Relaxed structures from a DFT study of V on Ta's site at the top of the slip by 1/2[1-11] on (110) in Ta (Im-3m)

They can include metastable forms and reference structures, such as a clean host or a free molecule. Learned potentials proposed many of the starting structures, and made any amorphous part.

A guest at one site (Ta107V, net moment 1.5 μB), relaxed in r2SCAN with the slip held:
108
Lattice="7.6326 -5.3971 0 1.9081 10.7941 0 -1.4311 0 21.1746" pbc="T T T"
Ta 5.763 -4.044 1.09
Ta 7.642 -1.384 1.09
Ta 1.898 -1.314 1.09
Ta 4.77 -1.349 1.091
V 0.954 1.35 1.091
Ta 3.778 1.346 1.09
Ta 6.67 1.338 1.09
Ta 5.724 4.048 1.09
Ta 8.582 4.04 1.09
Ta 2.867 4.055 1.09
Ta 1.908 6.746 1.09
Ta 4.779 6.758 1.09
Ta 3.818 -2.697 3.426
Ta 6.677 -2.697 3.434
Ta 0.011 0.014 3.399
Ta 2.863 -0.001 3.434
Ta 5.723 -0.001 3.425
Ta 1.898 2.684 3.4
Ta 4.767 2.696 3.424
Ta 7.632 2.697 3.427
Ta 0.952 5.393 3.424
Ta 3.817 5.398 3.427
Ta 6.682 5.399 3.424
Ta 2.864 8.1 3.423
Ta 5.728 -4.052 5.744
Ta 7.636 -1.351 5.745
Ta 1.904 -1.348 5.745
Ta 0.954 1.35 5.738
Ta 6.678 1.348 5.743
Ta 3.813 1.353 5.743
Ta 2.86 4.046 5.74
Ta 5.725 4.048 5.742
Ta 8.589 4.05 5.739
Ta 1.908 6.746 5.742
Ta 4.772 6.748 5.743
Ta 4.77 -1.349 5.752
Ta 3.816 -2.699 8.097
Ta 6.68 -2.699 8.093
Ta 0.001 -0.001 8.093
Ta 2.862 0 8.092
Ta 5.724 -0.002 8.098
Ta 1.908 2.7 8.093
Ta 4.771 2.698 8.093
Ta 7.633 2.7 8.093
Ta 0.953 5.399 8.094
Ta 3.816 5.396 8.093
Ta 6.678 5.397 8.093
Ta 2.862 8.095 8.094
Ta 5.247 -2.698 10.581
Ta 1.431 0 10.579
Ta 4.293 0 10.581
Ta 7.156 0 10.582
Ta 0.477 2.698 10.581
Ta 3.341 2.699 10.58
Ta 6.202 2.699 10.581
Ta 2.386 5.396 10.581
Ta 5.247 5.397 10.58
Ta 8.108 5.397 10.581
Ta 1.431 8.095 10.581
Ta 4.292 8.096 10.581
Ta 6.203 -1.35 12.933
Ta 3.339 -1.349 12.93
Ta -0.477 1.35 12.933
Ta 2.385 1.349 12.932
Ta 5.249 1.349 12.932
Ta 1.433 4.048 12.932
Ta 4.293 4.048 12.93
Ta 7.154 4.047 12.931
Ta 0.478 6.746 12.93
Ta 3.338 6.746 12.931
Ta 6.201 6.747 12.932
Ta 2.384 9.446 12.932
Ta 4.294 0 15.247
Ta 4.293 8.096 15.247
Ta 5.247 -2.698 15.254
Ta 1.431 -0.001 15.254
Ta 7.156 0 15.253
Ta 0.478 2.698 15.254
Ta 3.34 2.699 15.252
Ta 6.202 2.699 15.253
Ta 2.385 5.397 15.254
Ta 5.246 5.397 15.252
Ta 8.109 5.397 15.254
Ta 1.431 8.095 15.252
Ta 3.34 -1.349 17.586
Ta 6.205 -1.349 17.596
Ta -0.477 1.349 17.602
Ta 5.245 1.348 17.596
Ta 2.382 1.353 17.597
Ta 1.429 4.045 17.602
Ta 4.293 4.048 17.598
Ta 7.157 4.05 17.601
Ta 0.477 6.746 17.598
Ta 3.341 6.748 17.596
Ta 6.205 6.742 17.596
Ta 2.382 9.445 17.596
Ta 5.245 -2.696 19.926
Ta 1.434 -0.003 19.926
Ta 4.291 -0.001 19.934
Ta 7.153 -0.004 19.936
Ta 3.335 2.696 19.936
Ta 6.201 2.698 19.932
Ta 2.386 5.398 19.932
Ta 5.252 5.4 19.936
Ta 1.433 8.1 19.935
Ta 4.295 8.097 19.934
Ta 0.465 2.682 19.962
Ta 8.122 5.414 19.961

A guest at one site (Ta107V, net moment 1.2 μB), relaxed in r2SCAN with the slip held:
108
Lattice="7.6326 -5.3971 0 1.9081 10.7941 0 -1.4311 0 21.1746" pbc="T T T"
Ta 5.724 -4.048 1.095
Ta 1.909 -1.349 1.095
Ta 4.769 -1.349 1.094
Ta 7.633 -1.35 1.095
Ta 6.678 1.348 1.097
Ta 0.955 1.35 1.094
Ta 3.818 1.351 1.095
Ta 2.863 4.049 1.097
Ta 5.724 4.047 1.096
Ta 8.586 4.046 1.094
Ta 1.908 6.745 1.095
Ta 4.77 6.747 1.094
Ta 3.816 -2.699 3.432
Ta 6.683 -2.698 3.437
Ta 0.001 0 3.434
Ta 2.86 0.008 3.433
Ta 5.725 -0.002 3.442
Ta 1.906 2.703 3.444
Ta 4.77 2.699 3.442
Ta 7.635 2.695 3.443
Ta 0.953 5.397 3.443
Ta 3.815 5.398 3.442
Ta 6.681 5.389 3.434
Ta 2.858 8.095 3.437
Ta 5.726 -4.05 5.747
Ta 1.908 -1.348 5.746
Ta 4.771 -1.353 5.758
Ta 7.634 -1.356 5.764
Ta 0.949 1.34 5.773
Ta 6.677 1.338 5.767
Ta 3.815 1.353 5.761
Ta 5.724 4.044 5.761
Ta 2.863 4.06 5.766
Ta 8.593 4.056 5.773
Ta 4.769 6.75 5.758
Ta 1.907 6.753 5.764
V 0.003 0 8.03
Ta 6.697 -2.81 8.103
Ta 3.816 -2.699 8.1
Ta 5.716 -0.066 8.114
Ta 2.831 0.013 8.082
Ta 1.919 2.715 8.108
Ta 4.771 2.699 8.104
Ta 7.622 2.683 8.108
Ta 0.953 5.397 8.115
Ta 6.71 5.384 8.08
Ta 3.822 5.463 8.113
Ta 2.843 8.206 8.102
Ta 1.4 0.004 10.524
Ta 8.142 5.393 10.521
Ta 5.252 -2.686 10.57
Ta 4.265 0.004 10.575
Ta 7.143 0.014 10.591
Ta 0.48 2.727 10.588
Ta 3.34 2.699 10.588
Ta 6.2 2.697 10.587
Ta 2.397 5.381 10.59
Ta 5.275 5.395 10.571
Ta 1.428 8.065 10.587
Ta 4.288 8.086 10.57
Ta 3.337 -1.355 12.926
Ta 6.198 -1.349 12.929
Ta -0.481 1.347 12.909
Ta 2.378 1.34 12.917
Ta 5.24 1.349 12.929
Ta 1.433 4.046 12.931
Ta 4.299 4.05 12.928
Ta 7.163 4.057 12.914
Ta 0.475 6.748 12.931
Ta 3.342 6.746 12.928
Ta 6.204 6.751 12.925
Ta 2.391 9.446 12.91
Ta 5.251 -2.699 15.244
Ta 1.431 -0.002 15.239
Ta 4.292 -0.003 15.244
Ta 7.154 0 15.249
Ta 0.48 2.694 15.243
Ta 3.341 2.695 15.246
Ta 6.199 2.703 15.246
Ta 2.386 5.398 15.248
Ta 5.249 5.4 15.242
Ta 8.11 5.399 15.238
Ta 1.428 8.1 15.242
Ta 4.291 8.096 15.244
Ta 3.339 -1.349 17.589
Ta 6.203 -1.349 17.591
Ta -0.475 1.349 17.586
Ta 2.386 1.349 17.589
Ta 5.248 1.35 17.591
Ta 1.431 4.047 17.59
Ta 4.292 4.048 17.59
Ta 7.154 4.049 17.588
Ta 0.477 6.747 17.589
Ta 3.338 6.746 17.59
Ta 6.202 6.747 17.588
Ta 2.384 9.443 17.585
Ta 5.248 -2.699 19.929
Ta 1.431 -0.001 19.927
Ta 4.293 0 19.93
Ta 7.154 0 19.93
Ta 0.478 2.698 19.929
Ta 3.34 2.699 19.93
Ta 6.201 2.699 19.93
Ta 2.385 5.397 19.929
Ta 5.249 5.397 19.929
Ta 8.11 5.397 19.927
Ta 1.43 8.096 19.929
Ta 4.293 8.096 19.927

A guest at one site (Ta107V, net moment 1.5 μB), relaxed in r2SCAN with the slip held:
108
Lattice="7.6326 -5.3971 0 1.9081 10.7941 0 -1.4311 0 21.1746" pbc="T T T"
Ta 5.727 -4.051 1.097
Ta 7.636 -1.35 1.097
Ta 1.905 -1.348 1.098
Ta 4.77 -1.35 1.085
Ta 0.954 1.349 1.101
Ta 6.678 1.348 1.096
Ta 3.813 1.352 1.097
Ta 2.861 4.046 1.102
Ta 5.724 4.048 1.098
Ta 8.588 4.05 1.102
Ta 1.908 6.746 1.098
Ta 4.771 6.748 1.097
Ta 3.818 -2.697 3.438
Ta 6.676 -2.698 3.432
Ta 2.865 -0.001 3.431
Ta 5.723 -0.002 3.437
Ta 4.767 2.696 3.439
Ta 7.632 2.698 3.439
Ta 0.952 5.393 3.44
Ta 3.817 5.397 3.438
Ta 6.682 5.4 3.439
Ta 2.863 8.1 3.44
Ta 0.014 0.02 3.465
Ta 1.895 2.679 3.465
Ta 5.756 -4.046 5.749
Ta 3.785 1.347 5.748
Ta 6.672 1.339 5.749
V 0.954 1.35 5.746
Ta 4.777 6.756 5.75
Ta 7.643 -1.384 5.751
Ta 1.898 -1.314 5.75
Ta 4.77 -1.349 5.751
Ta 2.864 4.05 5.753
Ta 5.724 4.048 5.751
Ta 8.585 4.046 5.752
Ta 1.909 6.747 5.75
Ta 3.815 -2.697 8.092
Ta 6.677 -2.696 8.098
Ta 0.012 0.012 8.064
Ta 2.864 -0.003 8.097
Ta 5.726 -0.001 8.091
Ta 1.897 2.686 8.065
Ta 4.766 2.694 8.09
Ta 7.632 2.7 8.093
Ta 0.954 5.392 8.092
Ta 3.817 5.395 8.093
Ta 6.682 5.401 8.09
Ta 2.863 8.101 8.092
Ta 5.245 -2.699 10.584
Ta 1.428 -0.002 10.568
Ta 4.296 0.002 10.582
Ta 7.155 0.002 10.577
Ta 0.481 2.7 10.569
Ta 3.335 2.697 10.568
Ta 6.201 2.699 10.576
Ta 2.385 5.397 10.578
Ta 5.248 5.397 10.577
Ta 8.113 5.399 10.567
Ta 1.431 8.095 10.578
Ta 4.293 8.094 10.577
Ta 3.339 -1.349 12.928
Ta 6.202 -1.349 12.928
Ta -0.476 1.35 12.924
Ta 2.384 1.349 12.924
Ta 5.246 1.35 12.926
Ta 1.432 4.046 12.925
Ta 4.293 4.047 12.925
Ta 7.156 4.048 12.925
Ta 0.477 6.746 12.927
Ta 3.339 6.746 12.927
Ta 6.203 6.746 12.926
Ta 2.384 9.446 12.925
Ta 5.248 -2.698 15.247
Ta 1.43 0 15.245
Ta 4.293 0 15.246
Ta 7.157 0 15.248
Ta 0.478 2.698 15.247
Ta 3.34 2.699 15.245
Ta 6.202 2.698 15.248
Ta 2.386 5.397 15.247
Ta 5.247 5.397 15.246
Ta 8.109 5.397 15.246
Ta 1.43 8.095 15.247
Ta 4.293 8.096 15.247
Ta 3.339 -1.349 17.59
Ta 6.203 -1.35 17.592
Ta -0.478 1.349 17.593
Ta 2.384 1.35 17.591
Ta 5.249 1.349 17.591
Ta 1.433 4.048 17.592
Ta 4.294 4.048 17.59
Ta 7.155 4.047 17.591
Ta 0.478 6.746 17.59
Ta 3.338 6.746 17.591
Ta 6.202 6.746 17.592
Ta 2.384 9.446 17.592
Ta 5.247 -2.698 19.934
Ta 1.431 -0.001 19.933
Ta 4.294 0.001 19.927
Ta 7.156 0 19.932
Ta 0.478 2.699 19.933
Ta 3.34 2.698 19.932
Ta 6.202 2.699 19.933
Ta 2.385 5.396 19.934
Ta 5.247 5.397 19.932
Ta 8.109 5.397 19.933
Ta 1.431 8.096 19.933
Ta 4.292 8.095 19.927

A guest at one site (Ta107V, net moment 1.5 μB), relaxed in r2SCAN with the slip held:
108
Lattice="7.6326 -5.3971 0 1.9081 10.7941 0 -1.4311 0 21.1746" pbc="T T T"
Ta 5.724 -4.047 1.089
Ta 1.909 -1.351 1.089
Ta 4.768 -1.351 1.096
Ta 7.631 -1.353 1.098
Ta 0.943 1.333 1.124
Ta 3.812 1.347 1.098
Ta 6.678 1.348 1.096
Ta 2.863 4.049 1.095
Ta 5.729 4.051 1.099
Ta 8.598 4.064 1.124
Ta 4.773 6.748 1.096
Ta 1.91 6.75 1.098
Ta 3.816 -2.698 3.43
Ta 6.688 -2.734 3.431
V 0 -0.001 3.433
Ta 2.825 -0.003 3.431
Ta 5.715 -0.011 3.432
Ta 1.911 2.705 3.433
Ta 4.77 2.698 3.433
Ta 7.629 2.693 3.432
Ta 0.954 5.397 3.432
Ta 3.826 5.408 3.432
Ta 6.716 5.4 3.431
Ta 2.853 8.131 3.431
Ta 5.723 -4.046 5.75
Ta 4.77 -1.351 5.744
Ta 7.632 -1.353 5.742
Ta 0.943 1.331 5.717
Ta 3.813 1.347 5.743
Ta 6.679 1.349 5.745
Ta 2.861 4.048 5.745
Ta 5.727 4.05 5.743
Ta 8.598 4.065 5.718
Ta 4.771 6.749 5.744
Ta 1.909 6.75 5.741
Ta 1.909 -1.351 5.75
Ta 3.816 -2.699 8.099
Ta 6.682 -2.7 8.093
Ta 0 0 8.088
Ta 2.861 0.001 8.091
Ta 5.725 -0.002 8.091
Ta 1.907 2.696 8.087
Ta 4.77 2.698 8.09
Ta 7.634 2.702 8.087
Ta 0.954 5.398 8.091
Ta 3.816 5.398 8.091
Ta 6.68 5.396 8.091
Ta 2.858 8.096 8.093
Ta 5.249 -2.698 10.58
Ta 1.43 -0.001 10.578
Ta 4.293 0 10.578
Ta 7.155 0 10.579
Ta 0.479 2.698 10.576
Ta 3.34 2.699 10.576
Ta 6.201 2.698 10.576
Ta 2.385 5.398 10.578
Ta 5.247 5.397 10.578
Ta 8.111 5.397 10.577
Ta 1.429 8.096 10.577
Ta 4.293 8.095 10.58
Ta 3.34 -1.349 12.929
Ta 6.202 -1.35 12.93
Ta -0.476 1.349 12.929
Ta 2.386 1.349 12.928
Ta 5.248 1.349 12.93
Ta 1.432 4.047 12.929
Ta 4.293 4.048 12.929
Ta 7.154 4.048 12.929
Ta 0.477 6.746 12.929
Ta 3.339 6.747 12.929
Ta 6.201 6.747 12.929
Ta 2.385 9.445 12.928
Ta 1.431 0 15.249
Ta 4.294 0 15.249
Ta 7.156 0 15.248
Ta 3.339 2.698 15.248
Ta 6.2 2.698 15.25
Ta 2.384 5.397 15.249
Ta 5.248 5.397 15.25
Ta 1.43 8.097 15.25
Ta 4.293 8.096 15.248
Ta 5.249 -2.699 15.25
Ta 0.479 2.698 15.25
Ta 8.109 5.397 15.251
Ta 3.34 -1.349 17.59
Ta 6.202 -1.349 17.595
Ta -0.477 1.349 17.596
Ta 2.386 1.349 17.595
Ta 5.248 1.349 17.596
Ta 1.431 4.047 17.596
Ta 4.292 4.048 17.594
Ta 7.155 4.048 17.596
Ta 0.477 6.746 17.594
Ta 3.338 6.747 17.589
Ta 6.202 6.747 17.596
Ta 2.385 9.444 17.596
Ta 5.252 -2.699 19.934
Ta 1.428 0.003 19.934
Ta 4.292 -0.002 19.934
Ta 7.155 0 19.936
Ta 0.475 2.696 19.94
Ta 3.339 2.699 19.936
Ta 6.203 2.701 19.94
Ta 2.387 5.399 19.934
Ta 5.251 5.394 19.934
Ta 8.11 5.397 19.939
Ta 1.427 8.097 19.934
Ta 4.293 8.095 19.924

A guest at one site (Ta107V, net moment 1.5 μB), relaxed in r2SCAN with the slip held:
108
Lattice="7.6326 -5.3971 0 1.9081 10.7941 0 -1.4311 0 21.1746" pbc="T T T"
Ta 5.727 -4.046 1.084
Ta 4.773 -1.352 1.092
Ta 7.631 -1.35 1.084
Ta 1.92 -1.333 1.057
Ta 3.805 1.333 1.058
Ta 6.674 1.346 1.082
Ta 0.952 1.352 1.092
Ta 2.86 4.044 1.082
Ta 5.725 4.048 1.084
Ta 8.59 4.05 1.082
Ta 1.907 6.746 1.084
Ta 4.772 6.751 1.082
Ta 3.812 -2.697 3.426
Ta 6.679 -2.698 3.437
Ta 0.003 -0.003 3.426
Ta 2.862 0 3.421
Ta 5.722 0.003 3.426
Ta 1.912 2.697 3.426
Ta 4.769 2.696 3.421
Ta 7.633 2.698 3.425
Ta 0.953 5.396 3.426
Ta 3.816 5.397 3.424
Ta 6.679 5.398 3.426
Ta 2.864 8.098 3.42
Ta 4.771 -1.35 5.744
Ta 1.908 -1.349 5.744
Ta 0.954 1.35 5.744
Ta 3.817 1.349 5.745
Ta 6.679 1.349 5.746
Ta 2.862 4.047 5.745
Ta 5.724 4.047 5.745
Ta 8.586 4.048 5.746
Ta 1.908 6.748 5.745
Ta 4.77 6.747 5.746
Ta 5.723 -4.049 5.75
Ta 7.634 -1.349 5.75
Ta 3.815 -2.698 8.096
Ta 6.679 -2.699 8.098
Ta 0 0.001 8.096
Ta 2.863 0.001 8.097
Ta 5.724 0 8.096
Ta 1.909 2.699 8.097
Ta 4.771 2.698 8.096
Ta 7.633 2.698 8.097
Ta 0.955 5.397 8.097
Ta 3.816 5.397 8.098
Ta 6.677 5.397 8.097
Ta 2.861 8.096 8.097
Ta 5.247 -2.698 10.582
Ta 1.43 -0.001 10.583
Ta 4.293 -0.001 10.584
Ta 7.157 0 10.583
Ta 0.478 2.698 10.584
Ta 3.341 2.698 10.583
Ta 6.202 2.699 10.583
Ta 2.386 5.397 10.583
Ta 5.247 5.398 10.584
Ta 8.11 5.397 10.584
Ta 1.43 8.096 10.584
Ta 4.292 8.096 10.584
Ta 3.339 -1.35 12.936
Ta 6.203 -1.348 12.93
Ta 2.385 1.349 12.936
Ta 5.248 1.349 12.934
Ta -0.478 1.35 12.936
Ta 1.431 4.047 12.935
Ta 4.293 4.046 12.935
Ta 7.155 4.048 12.934
Ta 0.478 6.747 12.935
Ta 3.339 6.747 12.935
Ta 6.2 6.746 12.93
Ta 2.385 9.445 12.935
Ta 5.247 -2.699 15.244
Ta 1.431 0 15.259
Ta 4.291 0.003 15.254
Ta 7.155 -0.001 15.255
Ta 0.481 2.697 15.254
Ta 3.338 2.696 15.261
Ta 6.201 2.699 15.255
Ta 2.385 5.397 15.257
Ta 5.249 5.398 15.254
Ta 8.112 5.394 15.254
Ta 1.432 8.098 15.26
Ta 4.29 8.097 15.254
Ta 3.342 -1.352 17.589
Ta 6.199 -1.351 17.596
Ta 2.374 1.333 17.623
Ta 5.244 1.347 17.598
Ta -0.48 1.352 17.588
Ta 1.429 4.043 17.598
Ta 4.294 4.049 17.596
Ta 7.16 4.051 17.598
Ta 0.477 6.746 17.596
Ta 6.203 6.747 17.597
Ta 3.341 6.75 17.598
Ta 2.397 9.461 17.622
Ta 5.247 -2.699 19.927
V 1.431 0 19.927
Ta 4.254 -0.004 19.927
Ta 7.146 -0.011 19.927
Ta 0.487 2.664 19.928
Ta 3.344 2.705 19.927
Ta 6.201 2.699 19.927
Ta 2.385 5.397 19.927
Ta 5.256 5.408 19.928
Ta 8.148 5.401 19.928
Ta 1.427 8.09 19.927
Ta 4.284 8.13 19.927
